Relaxed structures from a DFT study of interstitial Si in TaSi2 (P6222)

They can include metastable forms and reference structures, such as a clean host or a free molecule. Learned potentials proposed many of the starting structures, and made any amorphous part.

A periodic cell (108 Si and 54 Ta atoms), relaxed in r2SCAN:
162
Lattice="0 0 -13.1139 -7.1649 -12.41 0 -14.3298 0 0" pbc="T T T"
Si -20.36 -11.755 -12.021
Si -15.583 -11.755 -12.021
Si -10.806 -11.755 -12.021
Ta -17.912 -10.342 -12.021
Ta -13.136 -10.342 -12.021
Ta -8.359 -10.342 -12.021
Si -15.465 -8.929 -12.021
Si -10.688 -8.929 -12.021
Si -5.912 -8.929 -12.021
Si -17.971 -7.618 -12.021
Si -13.195 -7.618 -12.021
Si -8.418 -7.618 -12.021
Ta -15.524 -6.205 -12.021
Ta -10.747 -6.205 -12.021
Ta -5.971 -6.205 -12.021
Si -13.077 -4.792 -12.021
Si -8.3 -4.792 -12.021
Si -3.523 -4.792 -12.021
Si -15.583 -3.481 -12.021
Si -10.806 -3.481 -12.021
Si -6.03 -3.481 -12.021
Ta -13.136 -2.068 -12.021
Ta -8.359 -2.068 -12.021
Ta -3.583 -2.068 -12.021
Si -10.688 -0.655 -12.021
Si -5.912 -0.655 -12.021
Si -1.135 -0.655 -12.021
Si -16.718 -11.099 -9.835
Si -11.941 -11.099 -9.835
Si -7.165 -11.099 -9.835
Si -19.107 -9.584 -9.835
Si -14.33 -9.584 -9.835
Si -9.553 -9.584 -9.835
Ta -16.718 -8.273 -9.835
Ta -11.942 -8.273 -9.835
Ta -7.165 -8.273 -9.835
Si -14.33 -6.963 -9.835
Si -9.553 -6.963 -9.835
Si -4.777 -6.963 -9.835
Si -16.718 -5.447 -9.835
Si -11.942 -5.447 -9.835
Si -7.165 -5.447 -9.835
Ta -14.33 -4.137 -9.835
Ta -9.553 -4.137 -9.835
Ta -4.777 -4.137 -9.835
Si -11.941 -2.826 -9.835
Si -7.165 -2.826 -9.835
Si -2.388 -2.826 -9.835
Si -14.33 -1.311 -9.835
Si -9.553 -1.311 -9.835
Si -4.777 -1.311 -9.835
Ta -11.941 0 -9.835
Ta -7.165 0 -9.835
Ta -2.388 0 -9.835
Si -17.853 -11.755 -7.65
Si -13.077 -11.755 -7.65
Si -8.3 -11.755 -7.65
Ta -15.524 -10.342 -7.65
Ta -10.747 -10.342 -7.65
Ta -5.971 -10.342 -7.65
Si -17.971 -8.929 -7.65
Si -13.195 -8.929 -7.65
Si -8.418 -8.929 -7.65
Si -15.465 -7.618 -7.65
Si -10.688 -7.618 -7.65
Si -5.912 -7.618 -7.65
Ta -13.136 -6.205 -7.65
Ta -8.359 -6.205 -7.65
Ta -3.583 -6.205 -7.65
Si -15.583 -4.792 -7.65
Si -10.806 -4.792 -7.65
Si -6.03 -4.792 -7.65
Si -13.077 -3.481 -7.65
Si -8.3 -3.481 -7.65
Si -3.523 -3.481 -7.65
Ta -10.747 -2.068 -7.65
Ta -5.971 -2.068 -7.65
Ta -1.194 -2.068 -7.65
Si -13.195 -0.655 -7.65
Si -8.418 -0.655 -7.65
Si -3.642 -0.655 -7.65
Si -20.36 -11.755 -5.464
Si -15.583 -11.755 -5.464
Si -10.806 -11.755 -5.464
Ta -17.912 -10.342 -5.464
Ta -13.136 -10.342 -5.464
Ta -8.359 -10.342 -5.464
Si -15.465 -8.929 -5.464
Si -10.688 -8.929 -5.464
Si -5.912 -8.929 -5.464
Si -17.971 -7.618 -5.464
Si -13.195 -7.618 -5.464
Si -8.418 -7.618 -5.464
Ta -15.524 -6.205 -5.464
Ta -10.747 -6.205 -5.464
Ta -5.971 -6.205 -5.464
Si -13.077 -4.792 -5.464
Si -8.3 -4.792 -5.464
Si -3.523 -4.792 -5.464
Si -15.583 -3.481 -5.464
Si -10.806 -3.481 -5.464
Si -6.03 -3.481 -5.464
Ta -13.136 -2.068 -5.464
Ta -8.359 -2.068 -5.464
Ta -3.583 -2.068 -5.464
Si -10.688 -0.655 -5.464
Si -5.912 -0.655 -5.464
Si -1.135 -0.655 -5.464
Si -16.718 -11.099 -3.278
Si -11.941 -11.099 -3.278
Si -7.165 -11.099 -3.278
Si -19.107 -9.584 -3.278
Si -14.33 -9.584 -3.278
Si -9.553 -9.584 -3.278
Ta -16.718 -8.273 -3.278
Ta -11.942 -8.273 -3.278
Ta -7.165 -8.273 -3.278
Si -14.33 -6.963 -3.278
Si -9.553 -6.963 -3.278
Si -4.777 -6.963 -3.278
Si -16.718 -5.447 -3.278
Si -11.942 -5.447 -3.278
Si -7.165 -5.447 -3.278
Ta -14.33 -4.137 -3.278
Ta -9.553 -4.137 -3.278
Ta -4.777 -4.137 -3.278
Si -11.941 -2.826 -3.278
Si -7.165 -2.826 -3.278
Si -2.388 -2.826 -3.278
Si -14.33 -1.311 -3.278
Si -9.553 -1.311 -3.278
Si -4.777 -1.311 -3.278
Ta -11.941 0 -3.278
Ta -7.165 0 -3.278
Ta -2.388 0 -3.278
Si -17.853 -11.755 -1.093
Si -13.077 -11.755 -1.093
Si -8.3 -11.755 -1.093
Ta -15.524 -10.342 -1.093
Ta -10.747 -10.342 -1.093
Ta -5.971 -10.342 -1.093
Si -17.971 -8.929 -1.093
Si -13.195 -8.929 -1.093
Si -8.418 -8.929 -1.093
Si -15.465 -7.618 -1.093
Si -10.688 -7.618 -1.093
Si -5.912 -7.618 -1.093
Ta -13.136 -6.205 -1.093
Ta -8.359 -6.205 -1.093
Ta -3.583 -6.205 -1.093
Si -15.583 -4.792 -1.093
Si -10.806 -4.792 -1.093
Si -6.03 -4.792 -1.093
Si -13.077 -3.481 -1.093
Si -8.3 -3.481 -1.093
Si -3.523 -3.481 -1.093
Ta -10.747 -2.068 -1.093
Ta -5.971 -2.068 -1.093
Ta -1.194 -2.068 -1.093
Si -13.195 -0.655 -1.093
Si -8.418 -0.655 -1.093
Si -3.642 -0.655 -1.093

A periodic cell (109 Si and 54 Ta atoms), relaxed in r2SCAN:
163
Lattice="0 0 -13.1139 -7.1649 -12.41 0 -14.3298 0 0" pbc="T T T"
Si -15.608 -11.795 -12.053
Ta -13.105 -10.347 -12.068
Si -15.503 -8.885 -12.088
Si -13.155 -7.663 -12.089
Ta -15.554 -6.201 -12.068
Si -13.05 -4.752 -12.053
Si -20.364 -11.756 -12.023
Si -10.798 -11.76 -12.021
Ta -17.919 -10.347 -12.029
Ta -8.358 -10.341 -12.025
Si -10.67 -8.924 -12.026
Si -5.918 -8.931 -12.027
Si -17.988 -7.624 -12.027
Si -8.41 -7.616 -12.027
Ta -10.739 -6.201 -12.029
Ta -5.97 -6.206 -12.025
Si -8.294 -4.791 -12.024
Si -3.531 -4.787 -12.021
Si -15.592 -3.478 -12.027
Si -10.792 -3.475 -12.025
Si -6.028 -3.481 -12.024
Ta -13.132 -2.065 -12.026
Ta -8.361 -2.072 -12.026
Ta -3.582 -2.069 -12.021
Si -10.701 -0.662 -12.025
Si -5.901 -0.659 -12.027
Si -1.136 -0.656 -12.024
Si -14.623 -9.985 -10.127
Si -14.033 -6.561 -10.128
Si -19.127 -9.598 -9.854
Ta -16.732 -8.297 -9.859
Ta -11.927 -8.25 -9.859
Si -9.532 -6.95 -9.854
Si -16.791 -11.154 -9.816
Si -11.944 -11.092 -9.841
Si -7.171 -11.102 -9.839
Si -9.55 -9.583 -9.845
Ta -7.164 -8.274 -9.839
Si -4.778 -6.965 -9.845
Si -16.715 -5.454 -9.841
Si -11.866 -5.394 -9.816
Si -7.157 -5.445 -9.839
Ta -14.323 -4.081 -9.841
Ta -9.54 -4.126 -9.836
Ta -4.774 -4.13 -9.839
Si -11.932 -2.802 -9.838
Si -7.159 -2.83 -9.838
Si -2.393 -2.821 -9.836
Si -14.334 -1.308 -9.838
Si -9.561 -1.335 -9.838
Si -4.771 -1.316 -9.836
Ta -7.17 -0.056 -9.841
Ta -11.953 -0.011 -9.836
Ta -2.389 -0.007 -9.839
Si -14.33 -8.273 -8.742
Si -18.055 -8.967 -7.67
Si -10.603 -7.581 -7.67
Si -17.874 -11.767 -7.632
Si -8.299 -11.761 -7.648
Si -13.08 -11.748 -7.645
Ta -10.695 -10.365 -7.645
Ta -15.551 -10.343 -7.626
Ta -5.986 -10.348 -7.65
Si -8.392 -8.934 -7.648
Si -5.936 -7.614 -7.648
Ta -13.107 -6.205 -7.626
Ta -8.342 -6.2 -7.65
Ta -3.634 -6.183 -7.646
Si -15.578 -4.798 -7.645
Si -10.783 -4.78 -7.632
Si -6.03 -4.786 -7.648
Si -13.073 -3.48 -7.641
Si -8.293 -3.476 -7.647
Si -3.525 -3.474 -7.65
Ta -10.747 -2.069 -7.646
Ta -5.964 -2.07 -7.647
Ta -1.2 -2.067 -7.647
Si -13.2 -0.661 -7.646
Si -8.42 -0.657 -7.641
Si -3.639 -0.663 -7.65
Si -12.698 -8.873 -7.358
Si -15.961 -7.674 -7.357
Si -20.362 -11.759 -5.462
Si -15.595 -11.767 -5.46
Si -10.807 -11.766 -5.458
Ta -17.919 -10.347 -5.456
Ta -8.354 -10.341 -5.46
Si -5.923 -8.938 -5.461
Si -8.405 -7.61 -5.461
Ta -10.738 -6.201 -5.456
Ta -5.974 -6.206 -5.46
Si -13.062 -4.78 -5.459
Si -8.295 -4.789 -5.463
Si -3.52 -4.782 -5.459
Si -15.582 -3.472 -5.465
Si -10.8 -3.476 -5.459
Si -6.027 -3.481 -5.462
Ta -13.134 -2.069 -5.461
Ta -8.359 -2.069 -5.461
Ta -3.581 -2.069 -5.465
Si -10.693 -0.661 -5.459
Si -5.91 -0.665 -5.465
Si -1.136 -0.656 -5.462
Ta -13.145 -10.37 -5.418
Si -15.445 -8.985 -5.396
Si -10.639 -8.927 -5.433
Si -18.018 -7.62 -5.433
Si -13.212 -7.563 -5.397
Ta -15.511 -6.177 -5.418
Ta -19.106 -12.409 -3.281
Si -16.723 -11.105 -3.273
Si -11.926 -11.111 -3.268
Si -7.163 -11.101 -3.276
Si -19.112 -9.585 -3.276
Si -9.54 -9.594 -3.265
Ta -16.724 -8.271 -3.279
Ta -11.933 -8.276 -3.278
Ta -7.164 -8.274 -3.275
Si -9.545 -6.962 -3.276
Si -4.788 -6.953 -3.265
Si -16.731 -5.437 -3.268
Si -11.935 -5.442 -3.273
Si -7.164 -5.446 -3.277
Ta -14.329 -4.137 -3.283
Ta -9.551 -4.139 -3.281
Ta -4.779 -4.134 -3.276
Si -11.937 -2.825 -3.28
Si -7.164 -2.828 -3.279
Si -2.389 -2.822 -3.279
Si -14.329 -1.309 -3.279
Si -9.556 -1.312 -3.28
Si -4.774 -1.315 -3.279
Ta -7.163 -0.001 -3.283
Ta -2.384 -0.004 -3.276
Si -14.321 -9.591 -3.25
Si -14.336 -6.957 -3.25
Si -17.856 -11.761 -1.096
Si -13.073 -11.773 -1.104
Si -8.297 -11.756 -1.093
Ta -20.299 -10.344 -1.091
Ta -15.525 -10.349 -1.093
Ta -10.746 -10.343 -1.089
Si -17.978 -8.931 -1.099
Si -13.192 -8.938 -1.122
Si -8.414 -8.926 -1.092
Si -15.466 -7.609 -1.122
Si -10.68 -7.616 -1.099
Si -5.913 -7.621 -1.092
Ta -13.133 -6.198 -1.093
Ta -8.359 -6.204 -1.091
Ta -3.581 -6.205 -1.089
Si -15.585 -4.775 -1.104
Si -10.801 -4.787 -1.096
Si -6.031 -4.792 -1.093
Si -13.078 -3.466 -1.106
Si -8.298 -3.483 -1.095
Si -3.525 -3.478 -1.093
Ta -10.746 -2.069 -1.097
Ta -5.968 -2.073 -1.096
Ta -1.194 -2.064 -1.096
Si -13.195 -0.654 -1.095
Si -8.415 -0.671 -1.107
Si -3.638 -0.659 -1.093

A periodic cell (109 Si and 54 Ta atoms), relaxed in r2SCAN:
163
Lattice="0 0 -13.1139 -7.1649 -12.41 0 -14.3298 0 0" pbc="T T T"
Si -10.817 -11.794 -12.011
Si -20.356 -11.75 -12.018
Si -15.574 -11.744 -12.017
Ta -13.141 -10.353 -12.011
Ta -8.357 -10.354 -12.011
Ta -17.902 -10.329 -12.017
Si -15.461 -8.925 -12.018
Si -5.903 -8.931 -12.022
Si -17.966 -7.612 -12.024
Si -13.186 -7.612 -12.02
Si -8.411 -7.624 -12.017
Ta -15.516 -6.2 -12.027
Ta -10.748 -6.206 -11.998
Ta -5.979 -6.21 -12.027
Si -13.084 -4.787 -12.017
Si -8.309 -4.799 -12.02
Si -3.529 -4.799 -12.024
Si -15.592 -3.479 -12.022
Si -6.035 -3.486 -12.019
Ta -13.138 -2.056 -12.01
Ta -8.354 -2.058 -12.011
Ta -3.593 -2.082 -12.017
Si -5.921 -0.667 -12.017
Si -1.139 -0.66 -12.018
Si -10.678 -0.616 -12.011
Si -10.706 -9.077 -11.885
Si -10.789 -3.333 -11.885
Ta -19.106 -12.403 -9.829
Si -16.715 -11.091 -9.831
Si -11.947 -11.116 -9.822
Si -7.16 -11.106 -9.836
Si -19.101 -9.581 -9.836
Si -14.327 -9.577 -9.831
Si -9.528 -9.606 -9.804
Ta -16.716 -8.268 -9.838
Ta -11.947 -8.268 -9.817
Ta -7.16 -8.28 -9.839
Si -14.336 -6.961 -9.84
Si -9.554 -6.973 -9.836
Si -4.774 -6.96 -9.844
Si -16.721 -5.45 -9.844
Si -11.941 -5.438 -9.836
Si -7.16 -5.449 -9.84
Ta -14.335 -4.13 -9.839
Ta -9.548 -4.143 -9.817
Ta -4.779 -4.142 -9.838
Si -11.967 -2.804 -9.805
Si -7.168 -2.833 -9.831
Si -2.394 -2.829 -9.836
Si -14.335 -1.304 -9.836
Si -9.548 -1.295 -9.822
Si -4.781 -1.32 -9.831
Ta -7.165 0 -9.831
Ta -2.389 -0.007 -9.829
Ta -20.294 -10.345 -7.656
Si -8.412 -8.962 -7.681
Si -17.962 -8.93 -7.654
Si -15.457 -7.619 -7.654
Si -5.895 -7.622 -7.664
Ta -13.134 -6.213 -7.669
Ta -8.361 -6.198 -7.669
Ta -3.583 -6.205 -7.654
Si -15.6 -4.789 -7.664
Si -6.038 -4.792 -7.654
Si -3.533 -3.48 -7.654
Si -13.083 -3.449 -7.681
Ta -1.201 -2.066 -7.656
Si -17.848 -11.752 -7.649
Si -13.08 -11.756 -7.641
Si -8.297 -11.763 -7.649
Ta -15.518 -10.342 -7.647
Ta -10.744 -10.349 -7.646
Si -13.196 -8.935 -7.645
Si -10.68 -7.623 -7.649
Si -10.815 -4.788 -7.649
Si -8.299 -3.476 -7.645
Ta -10.751 -2.061 -7.646
Ta -5.977 -2.068 -7.647
Si -8.415 -0.654 -7.641
Si -3.647 -0.659 -7.649
Si -13.199 -0.648 -7.649
Si -8.28 -7.677 -5.6
Si -13.215 -4.733 -5.601
Si -20.354 -11.755 -5.467
Si -15.575 -11.753 -5.461
Si -10.809 -11.764 -5.464
Ta -17.896 -10.34 -5.468
Ta -13.127 -10.337 -5.458
Ta -8.349 -10.35 -5.475
Si -15.459 -8.927 -5.467
Si -10.687 -8.938 -5.469
Si -5.872 -8.94 -5.474
Si -17.957 -7.616 -5.468
Si -13.185 -7.614 -5.465
Ta -15.536 -6.204 -5.474
Ta -10.748 -6.205 -5.486
Ta -5.959 -6.206 -5.474
Si -8.311 -4.796 -5.465
Si -3.538 -4.794 -5.468
Si -15.623 -3.471 -5.474
Si -10.808 -3.472 -5.468
Si -6.036 -3.483 -5.467
Ta -13.146 -2.061 -5.475
Ta -8.368 -2.074 -5.458
Ta -3.599 -2.071 -5.468
Si -5.92 -0.657 -5.461
Si -1.141 -0.656 -5.467
Si -10.686 -0.647 -5.464
Si -9.304 -7.153 -3.57
Si -12.191 -5.259 -3.57
Ta -19.105 -12.399 -3.276
Si -16.708 -11.093 -3.28
Si -11.943 -11.112 -3.275
Si -7.158 -11.108 -3.284
Si -9.542 -9.655 -3.276
Si -19.079 -9.598 -3.278
Si -14.322 -9.585 -3.28
Ta -16.707 -8.27 -3.279
Ta -11.909 -8.267 -3.26
Ta -7.127 -8.316 -3.285
Si -14.341 -6.97 -3.281
Si -4.769 -6.966 -3.285
Si -16.726 -5.445 -3.285
Si -7.155 -5.44 -3.281
Ta -14.368 -4.095 -3.285
Ta -9.586 -4.143 -3.259
Ta -4.788 -4.14 -3.279
Si -11.954 -2.756 -3.276
Si -7.173 -2.826 -3.28
Si -2.416 -2.813 -3.277
Si -14.338 -1.302 -3.284
Si -9.552 -1.298 -3.275
Si -4.787 -1.317 -3.28
Ta -7.165 0 -3.272
Ta -2.39 -0.012 -3.277
Si -10.748 -6.205 -2.188
Si -13.078 -11.763 -1.087
Si -8.296 -11.766 -1.088
Si -17.851 -11.725 -1.094
Ta -10.731 -10.396 -1.087
Ta -20.29 -10.346 -1.095
Ta -15.516 -10.334 -1.093
Si -8.364 -8.973 -1.095
Si -17.961 -8.923 -1.092
Si -13.207 -8.935 -1.091
Si -15.461 -7.611 -1.092
Si -5.901 -7.623 -1.097
Ta -13.112 -6.181 -1.112
Ta -8.383 -6.23 -1.113
Ta -3.583 -6.205 -1.099
Si -15.595 -4.787 -1.096
Si -6.034 -4.8 -1.092
Si -8.289 -3.475 -1.091
Si -3.534 -3.487 -1.092
Si -13.132 -3.437 -1.095
Ta -5.979 -2.076 -1.093
Ta -1.205 -2.065 -1.095
Ta -10.765 -2.015 -1.087
Si -3.644 -0.686 -1.094
Si -13.199 -0.645 -1.088
Si -8.417 -0.648 -1.087
Si -10.653 -7.926 -0.802
Si -10.844 -4.484 -0.802

A periodic cell (109 Si and 54 Ta atoms), relaxed in r2SCAN:
163
Lattice="0 0 -13.1139 -7.1649 -12.41 0 -14.3298 0 0" pbc="T T T"
Si -20.363 -11.754 -12.022
Si -15.583 -11.753 -12.014
Si -10.81 -11.762 -12.024
Ta -17.912 -10.337 -12.013
Ta -13.139 -10.342 -12.015
Ta -8.363 -10.343 -12.021
Si -10.695 -8.97 -11.978
Si -15.461 -8.943 -11.994
Si -5.914 -8.929 -12.021
Si -17.978 -7.613 -12.013
Si -13.193 -7.608 -12.031
Si -8.418 -7.611 -12.021
Ta -15.521 -6.197 -12.013
Ta -10.739 -6.201 -11.992
Ta -5.975 -6.204 -12.022
Si -13.075 -4.798 -12.034
Si -8.3 -4.795 -12.011
Si -3.525 -4.794 -12.022
Si -15.588 -3.477 -12.03
Si -6.027 -3.482 -12.016
Ta -13.139 -2.069 -12.028
Ta -8.356 -2.06 -12.007
Ta -3.587 -2.069 -12.02
Si -5.915 -0.656 -12.015
Si -1.142 -0.653 -12.028
Si -10.682 -0.633 -12.015
Si -10.799 -3.39 -11.933
Ta -14.334 -4.132 -9.853
Ta -19.107 -12.4 -9.836
Si -16.719 -11.094 -9.829
Si -11.942 -11.108 -9.835
Si -7.165 -11.094 -9.842
Si -19.107 -9.578 -9.836
Si -14.332 -9.585 -9.836
Si -9.552 -9.585 -9.834
Ta -16.72 -8.271 -9.832
Ta -11.942 -8.266 -9.835
Ta -7.165 -8.271 -9.839
Si -14.33 -6.967 -9.841
Si -9.555 -6.967 -9.83
Si -4.777 -6.958 -9.836
Si -16.723 -5.447 -9.838
Si -11.942 -5.432 -9.835
Si -7.162 -5.446 -9.833
Ta -9.551 -4.133 -9.818
Ta -4.777 -4.14 -9.836
Si -11.943 -2.799 -9.835
Si -7.164 -2.829 -9.83
Si -2.391 -2.829 -9.841
Si -14.334 -1.297 -9.849
Si -9.551 -1.297 -9.822
Si -4.777 -1.312 -9.835
Ta -7.165 0.001 -9.831
Ta -2.389 0.001 -9.839
Si -8.302 -11.753 -7.657
Ta -15.522 -10.343 -7.65
Ta -10.746 -10.342 -7.655
Ta -5.973 -10.337 -7.658
Si -13.189 -8.969 -7.691
Si -17.97 -8.929 -7.651
Si -8.423 -8.944 -7.677
Si -15.466 -7.611 -7.651
Si -5.907 -7.613 -7.658
Ta -13.145 -6.201 -7.678
Ta -8.363 -6.197 -7.658
Si -15.586 -4.795 -7.661
Si -3.528 -3.482 -7.655
Si -13.086 -3.391 -7.737
Ta -5.968 -2.069 -7.651
Ta -1.199 -2.061 -7.664
Si -3.641 -0.656 -7.656
Si -13.203 -0.633 -7.656
Si -17.852 -11.754 -7.649
Si -13.075 -11.761 -7.647
Si -10.691 -7.607 -7.64
Ta -17.909 -6.204 -7.649
Si -10.81 -4.798 -7.637
Si -6.03 -4.793 -7.649
Si -8.297 -3.476 -7.641
Ta -10.746 -2.069 -7.642
Si -8.413 -0.653 -7.643
Si -13.144 -4.599 -5.675
Si -13.2 -7.703 -5.57
Si -15.583 -11.758 -5.465
Si -10.803 -11.764 -5.474
Si -20.353 -11.745 -5.469
Ta -17.907 -10.343 -5.467
Ta -13.132 -10.341 -5.466
Ta -8.348 -10.343 -5.479
Si -15.482 -8.94 -5.466
Si -10.672 -8.943 -5.473
Si -5.887 -8.933 -5.478
Si -17.962 -7.614 -5.467
Si -8.334 -7.647 -5.548
Ta -5.96 -6.205 -5.464
Si -8.299 -4.791 -5.461
Si -3.524 -4.799 -5.465
Si -15.62 -3.467 -5.482
Si -6.026 -3.482 -5.467
Ta -8.358 -2.066 -5.462
Ta -3.595 -2.068 -5.473
Ta -13.139 -2.042 -5.476
Si -5.913 -0.661 -5.465
Si -1.141 -0.65 -5.473
Si -10.685 -0.65 -5.465
Ta -15.497 -6.208 -5.446
Ta -10.768 -6.203 -5.409
Si -10.799 -3.476 -5.437
Si -12.864 -5.921 -3.883
Si -9.342 -7.202 -3.43
Si -16.723 -11.11 -3.275
Si -11.942 -11.126 -3.278
Si -7.161 -11.11 -3.283
Si -14.346 -9.671 -3.281
Si -9.539 -9.673 -3.276
Si -19.107 -9.617 -3.278
Ta -16.753 -8.316 -3.273
Ta -11.942 -8.341 -3.278
Ta -7.131 -8.318 -3.284
Si -4.777 -6.97 -3.279
Si -16.727 -5.434 -3.277
Si -7.158 -5.434 -3.28
Ta -14.383 -4.057 -3.292
Ta -9.502 -4.056 -3.265
Ta -4.777 -4.143 -3.278
Si -11.943 -2.809 -3.279
Si -7.142 -2.809 -3.278
Si -2.413 -2.81 -3.279
Si -14.332 -1.302 -3.284
Si -9.553 -1.301 -3.273
Si -4.778 -1.32 -3.278
Ta -11.942 -0.007 -3.278
Ta -7.165 -0.01 -3.278
Ta -2.39 -0.011 -3.279
Si -14.54 -7.197 -3.132
Si -11.01 -5.928 -2.666
Si -13.081 -11.764 -1.083
Si -8.302 -11.759 -1.092
Si -17.861 -11.744 -1.088
Ta -15.536 -10.343 -1.078
Ta -10.752 -10.342 -1.091
Ta -5.978 -10.343 -1.09
Si -17.997 -8.932 -1.08
Si -13.213 -8.943 -1.084
Si -8.402 -8.94 -1.091
Si -5.922 -7.614 -1.091
Ta -13.115 -6.203 -1.147
Ta -8.39 -6.208 -1.112
Ta -3.595 -6.205 -1.093
Si -15.586 -4.791 -1.096
Si -6.031 -4.8 -1.092
Si -13.086 -3.476 -1.12
Si -8.265 -3.467 -1.075
Si -3.529 -3.482 -1.091
Ta -5.96 -2.068 -1.084
Ta -1.196 -2.066 -1.095
Ta -10.746 -2.042 -1.082
Si -3.642 -0.661 -1.092
Si -13.2 -0.65 -1.092
Si -8.414 -0.65 -1.084
Si -10.685 -7.707 -0.983
Si -15.547 -7.646 -1.011
Si -10.742 -4.597 -0.881

A periodic cell (109 Si and 54 Ta atoms), relaxed in r2SCAN:
163
Lattice="0 0 -13.1139 -7.1649 -12.41 0 -14.3298 0 0" pbc="T T T"
Si -20.366 -11.753 -12.012
Si -15.587 -11.764 -12.013
Si -10.803 -11.757 -12.021
Ta -13.14 -10.351 -12.016
Ta -17.919 -10.346 -12.006
Ta -8.366 -10.344 -12.015
Si -15.472 -8.963 -11.981
Si -10.688 -8.936 -12.017
Si -5.922 -8.931 -12.008
Si -17.988 -7.623 -11.998
Si -13.204 -7.624 -12.013
Si -8.426 -7.62 -12.008
Ta -15.522 -6.199 -11.993
Ta -10.75 -6.214 -11.993
Ta -5.971 -6.206 -12.008
Si -13.069 -4.789 -12.012
Si -8.284 -4.79 -11.998
Si -3.516 -4.792 -12.008
Si -15.585 -3.477 -12.017
Si -6.021 -3.482 -12.008
Si -10.801 -3.45 -11.981
Ta -13.133 -2.062 -12.016
Ta -8.353 -2.067 -12.006
Ta -3.577 -2.07 -12.014
Si -5.907 -0.66 -12.012
Si -1.139 -0.655 -12.021
Si -10.685 -0.649 -12.012
Si -14.356 -9.607 -9.858
Si -11.917 -2.806 -9.857
Ta -19.108 -12.405 -9.833
Si -16.724 -11.108 -9.826
Si -11.937 -11.117 -9.84
Si -7.169 -11.092 -9.831
Si -19.113 -9.582 -9.826
Si -9.557 -9.578 -9.83
Ta -16.724 -8.282 -9.823
Ta -11.937 -8.269 -9.845
Ta -7.168 -8.27 -9.824
Si -14.33 -6.974 -9.826
Si -9.548 -6.962 -9.822
Si -4.78 -6.962 -9.818
Si -16.724 -5.451 -9.822
Si -7.163 -5.451 -9.818
Si -11.943 -5.439 -9.826
Ta -14.336 -4.144 -9.845
Ta -9.549 -4.131 -9.823
Ta -4.775 -4.144 -9.824
Si -7.16 -2.83 -9.826
Si -2.386 -2.835 -9.83
Si -14.336 -1.296 -9.84
Si -9.549 -1.305 -9.826
Si -4.773 -1.321 -9.831
Ta -7.165 -0.009 -9.833
Ta -2.389 -0.001 -9.831
Si -13.178 -9.079 -7.777
Si -13.095 -3.334 -7.777
Si -13.067 -11.796 -7.651
Ta -15.527 -10.356 -7.652
Ta -10.743 -10.354 -7.651
Ta -13.136 -6.207 -7.663
Ta -10.746 -2.058 -7.652
Ta -1.2 -2.059 -7.65
Si -13.206 -0.618 -7.651
Si -17.857 -11.751 -7.644
Si -8.309 -11.745 -7.645
Ta -5.981 -10.33 -7.645
Si -17.981 -8.932 -7.64
Si -8.423 -8.926 -7.643
Si -15.473 -7.625 -7.645
Si -10.698 -7.613 -7.642
Si -5.918 -7.613 -7.638
Ta -17.904 -6.212 -7.635
Ta -8.368 -6.201 -7.635
Si -15.575 -4.801 -7.641
Si -10.8 -4.788 -7.645
Si -6.025 -4.8 -7.637
Si -8.292 -3.48 -7.64
Si -3.519 -3.487 -7.643
Ta -5.961 -2.083 -7.645
Si -8.415 -0.662 -7.644
Si -3.634 -0.668 -7.645
Si -13.233 -7.93 -5.747
Si -13.041 -4.485 -5.746
Si -15.587 -11.767 -5.46
Si -10.806 -11.764 -5.461
Si -20.362 -11.726 -5.454
Ta -13.153 -10.398 -5.462
Ta -17.924 -10.347 -5.453
Ta -8.368 -10.335 -5.455
Si -15.52 -8.975 -5.452
Si -10.677 -8.936 -5.458
Si -5.923 -8.924 -5.456
Si -17.983 -7.625 -5.451
Si -8.422 -7.612 -5.456
Si -8.289 -4.788 -5.452
Si -3.52 -4.801 -5.456
Si -15.595 -3.477 -5.457
Si -6.019 -3.489 -5.456
Si -10.752 -3.438 -5.453
Ta -8.349 -2.066 -5.453
Ta -3.575 -2.078 -5.455
Ta -13.119 -2.016 -5.461
Si -5.91 -0.687 -5.454
Si -10.685 -0.646 -5.46
Si -1.137 -0.649 -5.462
Ta -15.5 -6.231 -5.435
Ta -10.77 -6.181 -5.436
Ta -5.971 -6.207 -5.449
Si -13.135 -6.208 -4.362
Ta -19.109 -12.4 -3.271
Si -16.726 -11.11 -3.264
Si -11.941 -11.113 -3.273
Si -7.176 -11.094 -3.268
Si -14.342 -9.656 -3.272
Si -19.134 -9.599 -3.27
Si -9.562 -9.586 -3.268
Ta -16.757 -8.317 -3.263
Ta -11.975 -8.267 -3.288
Ta -7.176 -8.272 -3.269
Si -9.543 -6.971 -3.267
Si -4.785 -6.967 -3.263
Si -16.729 -5.442 -3.267
Si -7.158 -5.446 -3.263
Ta -14.297 -4.146 -3.289
Ta -9.515 -4.097 -3.263
Ta -4.766 -4.141 -3.269
Si -11.931 -2.758 -3.272
Si -7.138 -2.814 -3.27
Si -2.381 -2.827 -3.268
Si -14.332 -1.3 -3.273
Si -9.546 -1.304 -3.265
Si -4.767 -1.319 -3.268
Ta -7.163 -0.013 -3.271
Ta -2.389 -0.001 -3.276
Si -14.579 -7.151 -2.978
Si -11.693 -5.262 -2.978
Si -17.86 -11.756 -1.081
Si -13.075 -11.765 -1.084
Si -8.309 -11.755 -1.087
Ta -15.534 -10.351 -1.073
Ta -10.757 -10.338 -1.089
Ta -5.988 -10.341 -1.079
Si -18.012 -8.941 -1.074
Si -13.197 -8.939 -1.079
Si -8.425 -8.928 -1.081
Si -10.699 -7.616 -1.083
Si -5.926 -7.618 -1.08
Ta -13.136 -6.206 -1.061
Ta -8.348 -6.205 -1.074
Ta -3.595 -6.207 -1.074
Si -15.573 -4.798 -1.083
Si -6.016 -4.795 -1.08
Si -13.076 -3.474 -1.079
Si -8.261 -3.472 -1.074
Si -3.518 -3.484 -1.081
Ta -15.515 -2.075 -1.09
Ta -10.738 -2.062 -1.073
Ta -5.955 -2.072 -1.079
Si -8.413 -0.657 -1.081
Si -3.634 -0.658 -1.087
Si -13.198 -0.648 -1.085
Si -15.603 -7.679 -0.948
Si -10.67 -4.734 -0.947
